Relaxed point defects in Li6ZnGeSi2Te2Se8 (C2)

Each is one defect in a periodic cell, named by the atoms that it adds and removes. Nearby atoms may have rearranged, and its site needn't be the most stable one. Unless it was free, the lattice is the bulk crystal's, which may come from another functional.

Ge in place of one Te atom (Ge4Li18Se24Si6Te5Zn3, charge -1, atomic moments summing to 0.5 μB), loosely relaxed in r2SCAN+rVV10:
60
Lattice="6.4381 -8.7371 -0.0053 6.4381 8.7371 -0.0053 -0.2525 0 12.6575" pbc="T T T"
Ge 6.547 2.209 0.045
Ge 6.358 8.481 0.021
Se 8.247 -4.338 0.595
Se 1.86 -1.403 0.621
Se 9.556 1.517 1.024
Li 3.614 0.246 1.3
Li 3.906 -4.989 1.386
Li 10.127 -2.768 1.37
Ge 11.768 1.099 1.834
Te 5.821 4.177 1.901
Te 5.852 -1.393 1.98
Li 7.619 -5.728 2.526
Li 8.087 0.246 2.567
Li 7.718 6.024 2.586
Se 3.178 1.657 3.357
Se 3.236 -3.986 3.48
Se 9.678 -1.411 3.49
Si 11.465 -0.126 3.936
Si 5.054 2.806 3.874
Si 5.11 -2.886 3.977
Se 6.835 -4.322 4.444
Se 6.853 1.473 4.409
Se 6.876 7.366 4.482
Li 8.879 2.89 5.002
Li 2.476 0.007 5.095
Li 8.913 -3.059 5.167
Se 4.51 -1.443 5.638
Se 10.833 1.389 5.574
Se 4.49 4.228 5.588
Zn 6.233 -5.865 6.321
Zn 6.364 0.008 6.34
Zn 6.334 5.729 6.288
Se 8.173 -1.536 7.041
Se 1.65 1.405 7.047
Se 8.166 4.232 7.049
Li 3.663 -2.936 7.511
Li 10.136 -0.01 7.553
Li 3.685 2.861 7.566
Se 5.701 7.297 8.119
Se 5.727 -4.255 8.176
Se 5.746 1.508 8.183
Si 7.55 -2.971 8.708
Si 1.035 -0.103 8.67
Si 7.552 2.805 8.757
Se 2.869 -1.266 9.186
Se 9.335 -4.191 9.258
Se 9.368 1.602 9.29
Li 4.747 -5.615 10.036
Li 4.699 0.174 10.04
Li 4.887 5.869 9.989
Te 6.749 -7.389 10.644
Te 6.926 -1.383 10.66
Te 6.879 4.169 10.768
Li 2.393 -2.58 11.253
Li 2.423 3.141 11.284
Li 9.192 0.269 11.469
Se 4.294 -4.086 11.909
Se 10.764 -1.609 11.983
Se 4.127 1.493 11.988
Ge 6.21 -2.998 12.61

Ge in place of one Li atom (Ge4Li17Se24Si6Te6Zn3, charge +3), loosely relaxed in r2SCAN+rVV10:
60
Lattice="6.4381 -8.7371 -0.0053 6.4381 8.7371 -0.0053 -0.2525 0 12.6575" pbc="T T T"
Se 8.4 -4.361 0.583
Se 1.896 -1.434 0.566
Se 8.319 1.487 0.728
Li 10.113 -2.717 1.305
Li 3.525 0.311 1.262
Li 10.213 3.215 1.417
Te 5.821 -7.297 1.944
Te 5.759 -1.489 1.944
Te 5.833 4.324 1.987
Li 7.901 -5.619 2.628
Ge 7.682 0.171 2.61
Li 7.874 6.133 2.614
Se 9.556 -1.166 3.322
Se 3.311 -4.036 3.356
Se 3.284 1.571 3.364
Si 11.506 0.072 3.926
Si 5.038 2.81 3.868
Si 5.146 -3.005 4.073
Se 6.653 7.279 4.43
Se 6.918 -4.324 4.507
Se 6.97 1.49 4.506
Li 8.917 -2.977 5.142
Li 2.368 -0.102 5.059
Li 9.012 3.045 5.054
Se 4.499 -1.477 5.607
Se 10.844 1.432 5.599
Se 4.492 4.226 5.551
Zn 6.31 -5.887 6.384
Zn 6.276 5.73 6.409
Zn 6.371 -0.205 6.49
Se 1.668 1.319 7.009
Se 8.259 -1.57 7.087
Se 8.159 4.279 7.071
Li 3.632 2.821 7.498
Li 3.712 -2.94 7.556
Li 10.187 -0.005 7.611
Se 5.752 1.527 8.09
Se 5.748 -4.308 8.183
Se 5.714 7.287 8.205
Si 7.601 -3.082 8.69
Si 1.077 -0.13 8.686
Si 7.568 2.768 8.694
Se 9.408 -4.259 9.233
Se 2.919 -1.268 9.216
Se 9.373 1.622 9.318
Li 4.771 0.181 9.932
Li 4.736 -5.58 10.076
Li 4.776 5.954 10.086
Te 6.8 -7.35 10.636
Te 6.879 -1.513 10.606
Te 6.929 4.261 10.71
Li 2.511 3.084 11.247
Li 2.586 -2.594 11.261
Li 9.006 0.138 11.303
Se 4.29 1.432 11.996
Se 4.303 -4.219 12.117
Se 10.735 -1.444 12.078
Ge 6.319 -3.172 12.528
Ge 6.067 2.721 12.631
Ge 6.196 8.502 12.609

Ge in place of one Li atom (Ge4Li17Se24Si6Te6Zn3, charge +1), loosely relaxed in r2SCAN+rVV10:
60
Lattice="6.4381 -8.7371 -0.0053 6.4381 8.7371 -0.0053 -0.2525 0 12.6575" pbc="T T T"
Ge 6.453 -3.13 0.075
Ge 6.515 8.433 0.071
Se 8.311 1.484 0.446
Se 8.365 -4.32 0.58
Se 2.041 -1.381 0.626
Li 10.119 3.139 1.308
Li 3.735 0.269 1.399
Li 10.094 -2.811 1.597
Te 5.786 -7.358 1.961
Te 5.838 -1.504 2.019
Te 5.885 4.262 2.017
Li 7.876 -5.643 2.605
Li 7.911 0.218 2.569
Li 7.945 6.042 2.613
Se 3.318 -4.206 3.37
Se 3.29 1.64 3.411
Se 9.69 -1.228 3.451
Si 5.124 -3.033 3.96
Si 11.542 -0.083 3.952
Si 5.128 2.775 3.964
Se 6.934 -4.314 4.494
Se 6.935 1.48 4.485
Se 6.91 7.36 4.46
Li 8.929 -2.911 5.131
Li 2.494 -0.001 5.126
Li 8.93 2.919 5.091
Se 4.48 4.302 5.55
Se 4.473 -1.546 5.576
Se 10.929 1.425 5.562
Zn 6.328 -5.87 6.324
Zn 6.306 -0.072 6.3
Zn 6.278 5.811 6.272
Se 8.118 4.356 7.006
Se 8.148 -1.512 7.091
Se 1.7 1.388 7.1
Li 3.682 -2.909 7.544
Li 10.136 0.014 7.473
Li 3.663 2.951 7.53
Se 5.68 1.53 8.111
Se 5.675 7.341 8.139
Se 5.717 -4.293 8.17
Si 7.436 2.883 8.603
Si 7.526 -3.012 8.686
Si 1.044 -0.115 8.696
Se 9.303 1.747 9.125
Se 9.321 -4.173 9.299
Se 2.868 -1.277 9.258
Li 4.738 -5.588 10.037
Li 4.645 0.283 9.979
Li 4.753 6.014 10.008
Te 6.823 4.339 10.612
Te 6.7 -7.42 10.681
Te 6.725 -1.496 10.663
Ge 9.105 0.059 11.208
Li 2.54 -2.662 11.307
Li 2.397 3.091 11.271
Se 4.219 1.509 12.042
Se 4.31 -4.287 12.052
Se 10.958 -1.795 12.288
Ge 6.097 2.736 12.567

Ge in place of one Zn atom (Ge4Li18Se24Si6Te6Zn2, charge +2), relaxed in r2SCAN+rVV10:
60
Lattice="6.4381 -8.7371 -0.0053 6.4381 8.7371 -0.0053 -0.2525 0 12.6575" pbc="T T T"
Ge 6.437 -3.172 -0.003
Ge 6.435 2.677 -0.004
Ge 6.436 8.472 -0.003
Se 1.922 -1.429 0.548
Se 8.336 1.465 0.535
Se 8.369 -4.298 0.608
Li 10.066 3.116 1.288
Li 3.682 0.185 1.403
Li 10.09 -2.631 1.454
Te 5.832 -7.315 1.955
Te 5.891 -1.559 2.036
Te 5.815 4.299 1.993
Li 7.957 -5.711 2.563
Li 7.924 0.262 2.596
Li 7.897 6.015 2.576
Se 3.285 -4.231 3.372
Se 3.319 1.609 3.433
Se 9.747 -1.14 3.541
Si 5.045 -3.018 3.942
Si 11.67 -0.089 3.902
Si 5.142 2.794 3.945
Se 6.925 -4.377 4.507
Se 6.931 1.483 4.498
Se 6.975 7.344 4.506
Li 9.015 -2.936 5.125
Li 2.556 -0.028 5.103
Li 8.862 2.963 5.123
Se 4.491 -1.579 5.61
Se 10.966 1.454 5.59
Se 4.502 4.296 5.558
Ge 6.309 -5.842 6.327
Zn 6.311 -0.056 6.324
Zn 6.311 5.763 6.324
Se 8.133 -1.578 7.038
Se 1.654 1.453 7.062
Se 8.12 4.297 7.093
Li 3.605 -2.931 7.523
Li 10.068 -0.029 7.548
Li 3.762 2.959 7.525
Se 5.695 -4.371 8.145
Se 5.648 7.343 8.144
Se 5.695 1.485 8.153
Si 7.58 -3.017 8.705
Si 7.482 2.796 8.708
Si 0.951 -0.088 8.75
Se 2.876 -1.136 9.111
Se 9.306 1.612 9.217
Se 9.338 -4.232 9.275
Li 4.668 -5.707 10.082
Li 4.705 0.261 10.055
Li 4.723 6.016 10.073
Te 6.739 -1.559 10.614
Te 6.788 -7.314 10.697
Te 6.804 4.301 10.66
Li 2.529 -2.629 11.195
Li 8.942 0.189 11.246
Li 2.552 3.115 11.356
Se 4.253 -4.295 12.038
Se 10.698 -1.428 12.102
Se 4.28 1.466 12.113

Ge in place of one Si atom (Ge4Li18Se24Si5Te6Zn3, charge -2), loosely relaxed in r2SCAN+rVV10:
60
Lattice="6.4381 -8.7371 -0.0053 6.4381 8.7371 -0.0053 -0.2525 0 12.6575" pbc="T T T"
Ge 6.43 8.573 0.058
Se 8.37 -4.33 0.432
Se 8.368 1.536 0.578
Se 1.891 -1.329 0.739
Li 10.055 -2.71 1.265
Li 3.862 0.165 1.35
Li 10.075 3.311 1.411
Te 5.769 4.287 1.941
Te 5.77 -7.266 2.022
Te 5.829 -1.68 1.983
Li 7.93 -5.583 2.504
Li 7.76 0.139 2.525
Li 7.831 5.973 2.658
Se 9.716 -1.258 3.285
Se 3.305 1.608 3.351
Se 3.128 -4.219 3.534
Si 11.512 -0.097 3.935
Si 5.119 2.779 3.914
Ge 5.039 -2.896 4.215
Se 6.967 -4.538 4.513
Se 6.893 1.466 4.472
Se 6.889 7.363 4.488
Li 8.917 -3.047 4.886
Li 2.467 0.046 5.138
Li 8.903 2.847 5.159
Se 4.521 4.302 5.524
Se 10.898 1.326 5.616
Se 4.231 -1.353 6.105
Zn 6.366 -5.976 6.321
Zn 6.228 -0.067 6.334
Zn 6.351 5.777 6.321
Se 8.167 -1.557 6.767
Se 8.197 4.336 7.1
Se 1.722 1.31 7.189
Li 3.713 2.879 7.44
Li 10.073 -0.08 7.531
Li 3.705 -2.923 7.886
Se 5.786 -4.355 8.109
Se 5.753 1.589 8.146
Se 5.713 7.313 8.188
Si 7.591 -2.987 8.473
Si 7.544 2.855 8.713
Si 1.071 -0.149 8.818
Se 9.418 -4.157 9.072
Se 9.368 1.661 9.221
Se 2.81 -1.315 9.571
Li 4.767 -5.595 9.998
Li 4.806 0.15 9.951
Li 4.732 6.017 10.05
Te 6.939 -1.503 10.359
Te 6.799 -7.305 10.692
Te 6.823 4.339 10.692
Li 2.579 3.186 11.162
Li 8.94 0.243 11.256
Li 2.485 -2.758 11.564
Se 4.313 -4.367 12.013
Se 10.733 -1.372 12.044
Se 4.301 1.476 11.981
Ge 6.209 -3.007 12.52
Ge 6.186 2.666 12.622

Zn in place of one Li atom (Ge6Li35Se48Si12Te12Zn7, charge +1), relaxed in r2SCAN+rVV10:
120
Lattice="-12.8763 -5.8247 0.0105 -6.1857 -2.9124 -12.6522 6.4381 -14.5618 -0.0053" pbc="T T T"
Ge -12.666 -6.036 -12.63
Se -10.713 -18.89 -12.07
Se -4.283 -15.968 -12.075
Se -10.7 -13.051 -12.056
Se -17.175 -10.166 -12.07
Se -4.268 -10.128 -12.061
Se -10.725 -7.252 -11.999
Li -8.986 -17.232 -11.289
Li -15.376 -14.334 -11.271
Li -2.532 -14.329 -11.285
Li -8.936 -11.443 -11.295
Li -15.464 -8.503 -11.299
Li -8.943 -5.555 -11.282
Te -6.807 -18.968 -10.653
Te -13.246 -16.077 -10.655
Te -0.372 -16.064 -10.669
Te -6.804 -13.158 -10.66
Te -13.292 -10.228 -10.673
Te -6.825 -7.301 -10.686
Li -11.168 -20.177 -10.033
Li -4.72 -17.238 -10.034
Li -11.179 -14.37 -10.038
Li -4.737 -11.436 -10.042
Zn -11.289 -8.554 -10.038
Li -4.739 -5.602 -10.032
Se -2.902 -18.728 -9.255
Se -9.426 -9.959 -9.285
Se -2.888 -7.062 -9.258
Se -9.333 -21.682 -9.246
Se -9.347 -15.837 -9.236
Se -2.911 -12.912 -9.243
Si -7.526 -20.495 -8.723
Si -1.072 -17.571 -8.705
Si -7.522 -14.667 -8.704
Si -13.939 -11.757 -8.654
Si -1.078 -11.759 -8.703
Si -7.551 -8.772 -8.722
Se -5.72 -15.957 -8.157
Se -12.144 -13.053 -8.153
Se 0.723 -13.058 -8.16
Se -5.81 -10.139 -8.196
Se -5.718 -4.317 -8.153
Se -12.113 -7.233 -8.137
Li -3.73 -8.759 -7.586
Li -10.127 -17.496 -7.529
Li -3.694 -14.564 -7.537
Li -10.149 -11.658 -7.535
Li -10.106 -5.781 -7.532
Li -3.704 -2.923 -7.519
Se -8.119 -19.031 -7.079
Se -1.707 -16.089 -7.082
Se -8.166 -13.164 -7.094
Se -14.572 -10.252 -7.057
Se -1.722 -10.258 -7.093
Se -8.178 -7.338 -7.067
Zn -6.302 -17.516 -6.318
Zn 0.124 -14.619 -6.323
Zn -6.339 -11.709 -6.313
Zn -12.723 -8.841 -6.271
Zn 0.11 -8.807 -6.322
Zn -6.315 -5.876 -6.32
Se -4.48 -18.999 -5.574
Se -10.926 -16.093 -5.577
Se 1.953 -16.101 -5.556
Se -4.492 -13.163 -5.582
Se -10.888 -10.285 -5.559
Se -4.487 -7.362 -5.604
Li -8.942 -20.404 -5.107
Li -2.5 -17.474 -5.118
Li -8.945 -14.564 -5.122
Li -2.495 -11.657 -5.12
Li -8.932 -8.742 -5.097
Li -2.508 -5.837 -5.104
Se -6.92 -15.953 -4.496
Se -0.477 -13.058 -4.487
Se -6.917 -10.13 -4.485
Se -13.345 -7.228 -4.506
Se -0.478 -7.224 -4.5
Se -6.923 -4.318 -4.481
Si -5.119 -14.654 -3.956
Si 1.322 -11.754 -3.959
Si -5.106 -8.842 -3.966
Si -11.545 -11.773 -3.935
Si -11.55 -5.927 -3.944
Si -5.114 -3.037 -3.937
Se -3.293 -15.825 -3.418
Se -9.717 -12.929 -3.391
Se 3.154 -12.918 -3.425
Se -3.284 -10.002 -3.411
Se -9.728 -7.098 -3.402
Se -3.295 -4.207 -3.371
Li -7.903 -17.257 -2.615
Li -1.458 -14.362 -2.604
Li -7.899 -11.433 -2.593
Li -1.452 -8.532 -2.616
Li -7.908 -5.622 -2.613
Li -1.457 -2.706 -2.631
Te -5.82 -18.979 -1.996
Te 0.647 -16.086 -1.967
Te -5.813 -13.152 -1.988
Te 0.632 -10.239 -1.998
Te -5.806 -7.312 -2.012
Te 0.626 -4.417 -2.004
Li -3.676 -17.238 -1.379
Li 2.786 -14.306 -1.372
Li -3.666 -11.422 -1.372
Li -10.11 -8.508 -1.369
Li 2.778 -8.513 -1.357
Li -3.66 -5.634 -1.34
Se -8.344 -15.974 -0.572
Se -1.916 -13.054 -0.581
Se -8.335 -10.108 -0.555
Se -1.899 -7.238 -0.572
Se -8.359 -4.333 -0.572
Se -1.917 -1.4 -0.603
Ge -6.436 -14.788 0.003
Ge -0.004 -11.868 -0.01
Ge -6.399 -8.951 -0.029
Ge 0.009 -6.044 -0.007
Ge -0.01 -0.216 -0.004

Li in place of one Zn atom (Ge6Li37Se48Si12Te12Zn5, charge -1), relaxed in r2SCAN+rVV10:
120
Lattice="-12.8763 -5.8247 0.0105 -6.1857 -2.9124 -12.6522 6.4381 -14.5618 -0.0053" pbc="T T T"
Ge -6.197 -3.124 -12.65
Ge -6.168 -14.78 -12.646
Ge -12.619 -11.878 -12.644
Ge -6.18 -8.976 -12.641
Ge -12.631 -6.049 -12.641
Se -10.716 -18.886 -12.067
Se -4.267 -15.977 -12.055
Se -10.71 -13.067 -12.062
Se -17.165 -10.152 -12.063
Se -4.263 -10.145 -12.054
Se -10.752 -7.277 -12.037
Li -8.95 -5.661 -11.381
Li -8.963 -17.251 -11.28
Li -15.4 -14.322 -11.289
Li -2.504 -14.337 -11.283
Li -8.954 -11.448 -11.263
Li -15.422 -8.504 -11.267
Te -13.264 -16.028 -10.692
Te -6.815 -7.349 -10.656
Te -6.826 -18.997 -10.647
Te -0.391 -16.113 -10.645
Te -6.807 -13.163 -10.645
Te -13.262 -10.251 -10.649
Li -11.214 -20.151 -10.01
Li -4.724 -17.307 -10.037
Li -11.175 -14.37 -10.032
Li -4.725 -11.454 -10.034
Li -11.187 -8.551 -10.002
Li -4.738 -5.628 -10.045
Se -2.923 -18.868 -9.354
Se -2.887 -12.901 -9.257
Se -2.901 -7.099 -9.252
Se -9.368 -21.656 -9.226
Se -9.34 -15.84 -9.231
Se -9.345 -10.024 -9.235
Si -7.539 -20.498 -8.681
Si -1.154 -17.655 -8.717
Si -7.509 -14.685 -8.69
Si -13.952 -11.765 -8.683
Si -1.045 -11.736 -8.734
Si -7.52 -8.857 -8.69
Se -5.703 -15.977 -8.16
Se -12.146 -13.055 -8.15
Se 0.708 -12.995 -8.184
Se -5.713 -10.147 -8.159
Se -5.754 -4.363 -8.178
Se -12.172 -7.239 -8.144
Li -3.637 -14.605 -7.567
Li -10.17 -17.478 -7.518
Li -10.126 -11.669 -7.519
Li -3.687 -8.753 -7.548
Li -10.142 -5.844 -7.548
Li -3.749 -2.936 -7.522
Se -8.158 -19.007 -7.054
Se -1.734 -16.19 -7.131
Se -8.136 -13.186 -7.068
Se -14.601 -10.275 -7.069
Se -1.699 -10.246 -7.107
Se -8.155 -7.377 -7.065
Zn -6.305 -17.543 -6.322
Li 0.125 -14.651 -6.325
Zn -6.291 -11.722 -6.321
Zn -12.771 -8.802 -6.313
Zn 0.133 -8.811 -6.327
Zn -6.315 -5.892 -6.32
Se -4.459 -19.009 -5.573
Se -4.443 -13.184 -5.596
Se -10.931 -10.273 -5.563
Se -4.476 -7.377 -5.581
Se 1.986 -16.186 -5.522
Se -10.91 -16.069 -5.541
Li -8.987 -20.422 -5.084
Li -2.443 -17.497 -5.124
Li -8.922 -14.575 -5.099
Li -2.442 -11.648 -5.124
Li -8.94 -8.764 -5.102
Li -2.498 -5.847 -5.103
Se -6.891 -15.962 -4.488
Se -0.444 -12.988 -4.466
Se -6.907 -10.148 -4.492
Se -13.36 -7.231 -4.481
Se -0.473 -7.235 -4.491
Se -6.875 -4.359 -4.46
Si -5.078 -14.669 -3.966
Si -11.554 -5.937 -3.952
Si -11.553 -11.765 -3.937
Si 1.311 -11.731 -3.92
Si -5.104 -8.855 -3.949
Si -5.034 -3.09 -3.932
Se -3.25 -15.828 -3.412
Se -9.718 -12.92 -3.395
Se 3.154 -12.897 -3.399
Se -3.281 -10.021 -3.403
Se -9.731 -7.113 -3.4
Se -3.263 -4.309 -3.304
Li -7.882 -17.271 -2.612
Li -1.404 -14.324 -2.634
Li -7.879 -11.452 -2.607
Li -1.442 -8.553 -2.61
Li -7.908 -5.628 -2.599
Li -1.463 -2.747 -2.635
Te -5.802 -18.991 -1.992
Te 0.648 -16.115 -2.002
Te -5.79 -13.157 -2.003
Te 0.658 -10.205 -1.951
Te -5.823 -7.344 -1.991
Te 0.629 -4.431 -1.985
Li -3.66 -17.237 -1.373
Li 2.761 -14.332 -1.378
Li -3.648 -11.433 -1.359
Li -10.109 -8.509 -1.354
Li 2.797 -8.502 -1.351
Li -3.682 -5.674 -1.287
Se -8.334 -15.97 -0.584
Se -1.89 -13.059 -0.573
Se -8.347 -10.14 -0.587
Se -1.891 -7.274 -0.562
Se -8.359 -4.323 -0.567
Se -1.903 -1.408 -0.629
Ge -6.431 -14.774 0.002
